Relaxed point defects in AlTaO4 (Pbcn)

Each is one defect in a periodic cell, named by the atoms that it adds and removes. Nearby atoms may have rearranged, and its site needn't be the most stable one. Unless it was free, the lattice is the bulk crystal's, which may come from another functional.

One interstitial Ru atom (Al16O64RuTa16, charge +2), loosely relaxed in r2SCAN:
97
Lattice="0 0 -9.5181 8.9454 0 -4.7591 0 -11.2861 0" pbc="T T T"
Al 6.72 -4.91 -13.092
Ta 6.72 -1.895 -13.091
O 7.944 -9.18 -12.32
O 7.76 -6.292 -12.265
O 7.725 -3.531 -12.283
O 7.918 -0.638 -12.265
O 5.514 -10.648 -11.51
O 5.716 -7.76 -11.509
O 5.678 -5.007 -11.539
O 5.489 -2.108 -11.508
Ta 6.714 -9.344 -10.806
Ta 2.249 -9.33 -10.711
Al 6.723 -6.365 -10.716
Al 2.247 -6.344 -10.712
Ta 4.488 -3.748 -10.724
Al 4.444 -0.738 -10.735
O 3.38 -10.659 -9.91
O 8.026 -10.614 -9.898
O 7.717 -7.782 -9.883
O 3.277 -7.739 -9.909
O 3.29 -4.992 -9.882
O 7.762 -5.017 -9.88
O 3.468 -2.114 -9.91
O 7.944 -2.094 -9.906
O 1.217 -6.284 -9.16
O 5.68 -6.287 -9.167
O 1.018 -9.167 -9.137
O 5.419 -9.213 -9.119
O 1.228 -3.545 -9.131
O 5.712 -3.546 -9.133
O 5.426 -0.659 -9.137
O 1.054 -0.647 -9.136
Al 0.018 -10.559 -8.334
Al 4.175 -10.557 -8.308
Ru 6.723 -10.592 -8.332
Ta 0.04 -7.519 -8.315
Ta 4.47 -7.486 -8.32
Al 2.25 -4.906 -8.331
Al 6.719 -4.93 -8.332
Ta 6.721 -1.994 -8.332
Ta 2.224 -1.943 -8.344
O 8.023 -9.214 -7.545
O 3.392 -9.125 -7.549
O 3.284 -6.271 -7.495
O 7.76 -6.288 -7.498
O 3.264 -3.535 -7.53
O 7.728 -3.546 -7.531
O 3.369 -0.659 -7.462
O 8.013 -0.66 -7.525
O 1.047 -10.626 -6.772
O 5.415 -10.614 -6.767
O 5.723 -7.784 -6.783
O 1.206 -5.001 -6.782
O 5.677 -5.017 -6.785
O 1.015 -2.137 -6.76
O 5.494 -2.093 -6.758
O 1.216 -7.738 -6.741
Ta 2.248 -9.385 -5.952
Al 2.247 -6.36 -5.952
Ta 0.009 -3.759 -5.959
Al 0.042 -0.766 -5.973
Ta 6.728 -9.343 -5.858
Al 6.716 -6.366 -5.95
Ta 4.486 -3.759 -5.946
Al 4.453 -0.765 -5.931
O 7.926 -10.647 -5.154
O 7.724 -7.759 -5.157
O 3.279 -7.737 -5.166
O 7.951 -2.109 -5.157
O 3.447 -10.625 -5.133
O 3.288 -5.001 -5.123
O 7.761 -5.007 -5.126
O 3.48 -2.137 -5.145
O 1.103 -9.125 -4.356
O 1.21 -6.271 -4.41
O 5.68 -6.293 -4.4
O 1.23 -3.535 -4.375
O 5.714 -3.531 -4.381
O 1.126 -0.66 -4.443
O 5.523 -0.638 -4.399
O 5.497 -9.18 -4.345
Al 0.319 -10.557 -3.596
Al 4.476 -10.558 -3.571
Ta 0.025 -7.487 -3.586
Ta 4.452 -7.519 -3.592
Al 2.244 -4.906 -3.575
Ta 2.27 -1.942 -3.56
O 3.478 -9.166 -2.767
O 3.266 -3.545 -2.775
O 3.441 -0.646 -2.769
O 3.277 -6.284 -2.745
O 1.115 -10.659 -1.995
O 1.217 -7.741 -1.996
O 1.204 -4.993 -2.024
O 1.026 -2.114 -1.994
Ta 0.006 -3.749 -1.181
Al 0.05 -0.739 -1.169

One interstitial Ru atom (Al16O64RuTa16, charge +4, atomic moments summing to 1.9 μB), loosely relaxed in r2SCAN:
97
Lattice="0 0 -9.5181 8.9454 0 -4.7591 0 -11.2861 0" pbc="T T T"
Al 8.869 -10.564 -13.088
Al 6.754 -4.894 -13.076
Ta 6.708 -1.879 -13.059
O 7.944 -9.155 -12.358
O 7.773 -6.292 -12.257
O 7.735 -3.525 -12.271
O 7.924 -0.613 -12.229
O 5.486 -10.655 -11.505
O 5.702 -7.737 -11.526
O 5.677 -5.009 -11.545
O 5.488 -2.095 -11.497
Ta 6.687 -9.343 -10.867
Ta 4.461 -3.742 -10.772
Al 6.7 -6.354 -10.698
Al 4.412 -0.696 -10.644
O 3.345 -10.589 -9.927
O 7.955 -10.584 -9.907
O 3.253 -7.762 -9.926
O 7.737 -7.762 -9.926
O 3.293 -4.99 -9.895
O 7.742 -5.035 -9.863
O 3.493 -2.123 -9.89
O 7.965 -2.12 -9.898
O 5.529 -9.101 -9.196
O 1.224 -6.301 -9.159
O 5.609 -0.712 -9.173
O 1.162 -9.285 -9.063
O 5.64 -6.342 -9.15
O 1.238 -3.59 -9.119
O 5.699 -3.59 -9.135
O 1.159 -0.578 -9.068
Ru 6.544 -10.547 -8.416
Ta 8.916 -7.469 -8.402
Al 2.519 -10.529 -8.337
Ta 4.447 -7.587 -8.294
Ta 0.072 -7.502 -8.253
Al 2.286 -4.969 -8.328
Al 6.663 -5.017 -8.329
Ta 6.757 -2.172 -8.323
Ta 2.277 -2.082 -8.29
O 7.839 -9.287 -7.603
O 7.859 -0.619 -7.585
O 3.332 -9.15 -7.485
O 3.291 -6.302 -7.49
O 7.732 -6.32 -7.49
O 3.285 -3.575 -7.52
O 7.738 -3.624 -7.529
O 3.326 -0.659 -7.513
O 1.149 -10.575 -6.839
O 1.213 -5.008 -6.787
O 5.671 -5.004 -6.757
O 1.013 -2.16 -6.757
O 5.483 -2.104 -6.78
O 5.556 -10.558 -6.707
O 5.7 -7.785 -6.727
O 1.205 -7.722 -6.694
Ta 0 -3.784 -5.952
Al 0.055 -0.795 -5.977
Al 4.488 -0.697 -6.042
Al 6.725 -6.353 -5.939
Al 2.255 -6.323 -5.949
Ta 4.517 -3.738 -5.882
Ta 2.294 -9.317 -5.783
Ta 6.706 -9.301 -5.73
O 3.484 -2.092 -5.166
O 3.474 -10.639 -5.128
O 7.942 -10.647 -5.136
O 3.279 -7.716 -5.14
O 7.778 -7.748 -5.146
O 3.29 -4.991 -5.106
O 7.766 -4.993 -5.12
O 7.983 -2.089 -5.127
O 1.094 -0.624 -4.458
O 1.199 -6.264 -4.398
O 5.696 -6.279 -4.392
O 1.224 -3.523 -4.378
O 5.729 -3.517 -4.353
O 5.535 -0.648 -4.409
O 5.495 -9.183 -4.27
O 1.028 -9.138 -4.304
Al 0.204 -10.588 -3.587
Al 4.477 -10.619 -3.565
Ta 4.48 -7.452 -3.552
Al 2.213 -4.882 -3.571
Ta 2.263 -1.909 -3.597
O 3.472 -9.172 -2.842
O 3.251 -3.522 -2.79
O 3.26 -6.271 -2.74
O 3.424 -0.653 -2.737
O 1.042 -10.649 -2.008
O 1.169 -7.734 -2.004
O 1.198 -4.982 -2.014
O 0.985 -2.092 -2.016
Ta 2.248 -9.283 -1.362
Al 2.232 -6.34 -1.189
Al 0.044 -0.723 -1.159
Ta 0.028 -3.737 -1.146

One interstitial Ru atom (Al16O64RuTa16), loosely relaxed in r2SCAN:
97
Lattice="0 0 -9.5181 8.9454 0 -4.7591 0 -11.2861 0" pbc="T T T"
Al 6.714 -4.912 -13.089
O 7.94 -9.182 -12.286
O 7.753 -6.286 -12.255
O 7.71 -3.531 -12.276
O 7.903 -0.641 -12.245
O 5.499 -10.654 -11.524
O 5.707 -7.772 -11.495
O 5.675 -5.011 -11.538
O 5.449 -2.136 -11.546
Al 4.379 -0.752 -10.78
Ta 6.693 -9.383 -10.729
Al 6.706 -6.384 -10.714
Al 2.28 -6.341 -10.707
Ta 4.478 -3.756 -10.728
Ta 8.94 -3.755 -10.708
O 3.381 -2.153 -9.961
O 3.351 -10.663 -9.932
O 8.033 -10.614 -9.857
O 7.691 -7.777 -9.879
O 3.291 -7.744 -9.887
O 3.282 -4.997 -9.871
O 7.747 -5.017 -9.88
O 7.94 -2.098 -9.909
O 5.329 -0.804 -9.272
O 5.668 -6.289 -9.159
O 1.01 -9.169 -9.128
O 5.373 -9.221 -9.102
O 1.217 -6.291 -9.149
O 1.199 -3.559 -9.123
O 5.675 -3.562 -9.141
O 1.035 -0.653 -9.122
Ta 2.202 -1.963 -8.362
Ta 6.666 -1.924 -8.362
Ru 6.645 -10.669 -8.262
Al 0 -10.55 -8.319
Al 4.154 -10.576 -8.341
Ta 0.007 -7.535 -8.33
Ta 4.468 -7.501 -8.299
Ta 8.935 -7.477 -8.335
Al 2.228 -4.919 -8.328
Al 6.703 -4.913 -8.333
O 3.385 -9.141 -7.546
O 3.271 -6.272 -7.488
O 7.751 -6.237 -7.496
O 3.246 -3.54 -7.537
O 7.713 -3.538 -7.534
O 3.356 -0.677 -7.484
O 7.975 -0.683 -7.461
O 8.229 -8.99 -7.419
O 1.042 -10.633 -6.765
O 5.73 -7.763 -6.776
O 1.195 -4.992 -6.776
O 5.666 -5.013 -6.783
O 5.46 -2.102 -6.752
O 5.375 -10.639 -6.729
O 1.213 -7.735 -6.732
O 1.003 -2.13 -6.749
Ta 6.781 -9.37 -5.967
Ta 8.928 -3.756 -5.98
Ta 4.486 -3.747 -5.957
Ta 2.233 -9.372 -5.947
Al 2.237 -6.36 -5.938
Al 6.722 -6.368 -5.946
Al 0.033 -0.752 -5.95
Al 4.422 -0.763 -5.934
O 3.283 -7.735 -5.173
O 7.925 -10.656 -5.128
O 3.421 -10.634 -5.131
O 7.745 -7.725 -5.143
O 3.294 -4.986 -5.133
O 7.754 -4.998 -5.119
O 3.449 -2.133 -5.149
O 7.947 -2.121 -5.139
O 5.486 -9.173 -4.368
O 1.11 -9.114 -4.36
O 5.685 -6.284 -4.401
O 1.254 -6.243 -4.397
O 1.219 -3.534 -4.372
O 5.708 -3.535 -4.385
O 5.505 -0.652 -4.4
O 1.087 -0.642 -4.402
Al 0.25 -10.491 -3.565
Al 4.486 -10.542 -3.592
Ta 4.49 -7.555 -3.603
Al 2.26 -4.925 -3.576
Ta 2.235 -1.941 -3.57
Ta 6.711 -1.89 -3.575
O 3.476 -9.174 -2.775
O 3.253 -3.547 -2.788
O 3.42 -0.644 -2.803
O 3.329 -6.274 -2.743
O 1.102 -10.666 -1.986
O 1.321 -7.695 -1.98
O 1.217 -4.987 -2.015
O 1.016 -2.118 -1.984
Ta 2.222 -9.297 -1.219
Al 0.038 -0.738 -1.157

One interstitial Ru atom (Al16O64RuTa16, charge +1, atomic moments summing to 0.9 μB), loosely relaxed in r2SCAN:
97
Lattice="0 0 -9.5181 8.9454 0 -4.7591 0 -11.2861 0" pbc="T T T"
O 7.933 -9.183 -12.3
O 7.75 -6.289 -12.26
O 7.712 -3.53 -12.279
O 7.905 -0.64 -12.255
O 5.501 -10.651 -11.514
O 5.705 -7.765 -11.505
O 5.671 -5.008 -11.538
O 5.464 -2.119 -11.524
Ta 6.695 -9.361 -10.765
Al 4.406 -0.745 -10.752
Al 6.708 -6.373 -10.715
Al 2.253 -6.341 -10.708
Ta 4.479 -3.751 -10.72
Ta 8.94 -3.757 -10.711
O 3.359 -10.66 -9.92
O 8.028 -10.615 -9.879
O 7.697 -7.776 -9.887
O 3.274 -7.737 -9.898
O 3.28 -4.994 -9.875
O 7.749 -5.017 -9.879
O 3.418 -2.135 -9.935
O 7.936 -2.094 -9.904
O 1.207 -6.287 -9.154
O 5.669 -6.284 -9.161
O 5.361 -0.727 -9.194
O 1.007 -9.168 -9.13
O 5.379 -9.2 -9.116
O 1.207 -3.552 -9.125
O 5.694 -3.546 -9.135
O 1.038 -0.649 -9.126
Ta 2.209 -1.952 -8.351
Al 0.003 -10.553 -8.326
Al 4.162 -10.563 -8.326
Ru 6.692 -10.609 -8.295
Ta 0.017 -7.528 -8.321
Ta 4.467 -7.492 -8.311
Ta 8.938 -7.493 -8.337
Al 2.233 -4.914 -8.327
Al 6.708 -4.919 -8.331
Ta 6.688 -1.946 -8.342
O 3.385 -9.131 -7.547
O 8.128 -9.115 -7.494
O 3.267 -6.272 -7.491
O 7.75 -6.267 -7.496
O 3.25 -3.538 -7.531
O 7.714 -3.538 -7.531
O 3.355 -0.667 -7.471
O 8.006 -0.667 -7.493
O 1.039 -10.63 -6.769
O 5.388 -10.631 -6.751
O 5.722 -7.773 -6.779
O 1.193 -4.997 -6.776
O 5.667 -5.015 -6.783
O 1.003 -2.134 -6.754
O 5.477 -2.096 -6.754
O 1.206 -7.738 -6.736
Ta 2.237 -9.381 -5.952
Ta 8.934 -3.752 -5.957
Al 0.033 -0.759 -5.962
Ta 6.74 -9.361 -5.913
Al 2.233 -6.362 -5.944
Al 6.714 -6.369 -5.947
Ta 4.479 -3.756 -5.95
Al 4.431 -0.766 -5.932
O 3.277 -7.738 -5.17
O 3.432 -10.63 -5.131
O 7.919 -10.65 -5.142
O 7.724 -7.75 -5.149
O 3.285 -4.996 -5.127
O 7.752 -5.004 -5.122
O 3.461 -2.137 -5.146
O 7.944 -2.112 -5.147
O 5.49 -9.179 -4.359
O 1.106 -9.121 -4.36
O 1.227 -6.266 -4.399
O 5.676 -6.288 -4.401
O 1.219 -3.537 -4.372
O 5.707 -3.532 -4.383
O 1.108 -0.655 -4.426
O 5.51 -0.644 -4.4
Al 4.476 -10.551 -3.579
Al 0.297 -10.534 -3.582
Ta 4.465 -7.535 -3.596
Al 2.242 -4.922 -3.575
Al 6.711 -4.911 -3.571
Ta 2.252 -1.947 -3.559
Ta 6.709 -1.894 -3.572
O 3.473 -9.169 -2.772
O 3.256 -3.55 -2.78
O 3.427 -0.647 -2.785
O 3.295 -6.282 -2.742
O 1.112 -10.663 -1.987
O 1.258 -7.719 -1.982
O 1.203 -4.99 -2.017
O 1.02 -2.119 -1.985
Ta 2.231 -9.309 -1.203
Al 0.045 -0.737 -1.162

One interstitial Ru atom (Al16O64RuTa16, charge +3, atomic moments summing to 1 μB), loosely relaxed in r2SCAN:
97
Lattice="0 0 -9.5181 8.9454 0 -4.7591 0 -11.2861 0" pbc="T T T"
Al 6.711 -4.91 -13.087
O 7.945 -9.188 -12.352
O 7.756 -6.302 -12.263
O 7.715 -3.528 -12.283
O 7.898 -0.624 -12.259
O 5.502 -10.646 -11.509
O 5.696 -7.746 -11.5
O 5.672 -5.005 -11.535
O 5.481 -2.104 -11.501
Ta 6.697 -9.291 -10.925
Al 6.724 -6.347 -10.707
Ta 4.464 -3.744 -10.75
Al 4.437 -0.739 -10.73
O 3.374 -10.658 -9.921
O 7.712 -7.79 -9.902
O 3.282 -7.746 -9.904
O 3.289 -4.992 -9.887
O 7.757 -5.014 -9.873
O 3.468 -2.116 -9.902
O 7.918 -2.09 -9.899
O 7.937 -10.575 -9.844
O 1.226 -6.267 -9.169
O 5.676 -6.307 -9.163
O 5.477 -9.267 -9.098
O 1.016 -9.158 -9.131
O 5.697 -3.57 -9.126
O 1.224 -3.545 -9.127
O 1.052 -0.652 -9.137
O 5.419 -0.664 -9.105
Al 0.034 -10.574 -8.346
Al 4.159 -10.579 -8.325
Ru 6.711 -10.609 -8.266
Ta 0.072 -7.488 -8.323
Ta 4.472 -7.501 -8.311
Al 6.709 -4.959 -8.326
Al 2.264 -4.897 -8.332
Ta 6.688 -2.056 -8.336
Ta 2.221 -1.947 -8.332
O 3.405 -9.14 -7.55
O 8.018 -9.222 -7.523
O 3.287 -6.277 -7.5
O 7.75 -6.3 -7.491
O 7.707 -3.562 -7.527
O 3.259 -3.533 -7.523
O 3.356 -0.653 -7.451
O 7.954 -0.669 -7.508
O 1.012 -10.626 -6.758
O 5.432 -10.614 -6.752
O 5.72 -7.795 -6.765
O 1.199 -5.002 -6.791
O 5.663 -5.023 -6.779
O 0.995 -2.127 -6.754
O 1.217 -7.74 -6.749
O 5.478 -2.098 -6.749
Ta 2.235 -9.4 -5.966
Al 2.235 -6.35 -5.959
Ta 0.002 -3.756 -5.968
Al 0.001 -0.762 -5.964
Al 6.705 -6.359 -5.945
Ta 4.478 -3.761 -5.933
Al 4.435 -0.775 -5.922
Ta 6.74 -9.321 -5.807
O 3.268 -7.734 -5.183
O 7.943 -2.109 -5.152
O 7.924 -10.652 -5.149
O 3.438 -10.625 -5.131
O 7.724 -7.751 -5.14
O 3.274 -5.004 -5.12
O 7.753 -5.01 -5.12
O 3.455 -2.136 -5.14
O 1.103 -9.11 -4.37
O 1.196 -6.271 -4.415
O 5.671 -6.299 -4.392
O 1.209 -3.528 -4.379
O 5.701 -3.531 -4.374
O 1.074 -0.639 -4.432
O 5.509 -0.636 -4.397
O 5.495 -9.181 -4.316
Al 4.452 -10.565 -3.566
Al 0.321 -10.515 -3.589
Ta 0.006 -7.488 -3.598
Ta 4.403 -7.505 -3.624
Al 2.217 -4.895 -3.58
Ta 2.24 -1.928 -3.568
Ta 6.71 -1.892 -3.572
O 3.469 -9.154 -2.775
O 3.244 -3.536 -2.78
O 3.425 -0.65 -2.766
O 3.265 -6.273 -2.749
O 1.104 -10.662 -1.992
O 1.21 -7.738 -2.002
O 1.192 -4.992 -2.023
O 1.002 -2.119 -2
Ta 2.238 -9.326 -1.197
Al 2.249 -6.342 -1.201
Ta 0.004 -3.751 -1.166
Al 0.048 -0.744 -1.168
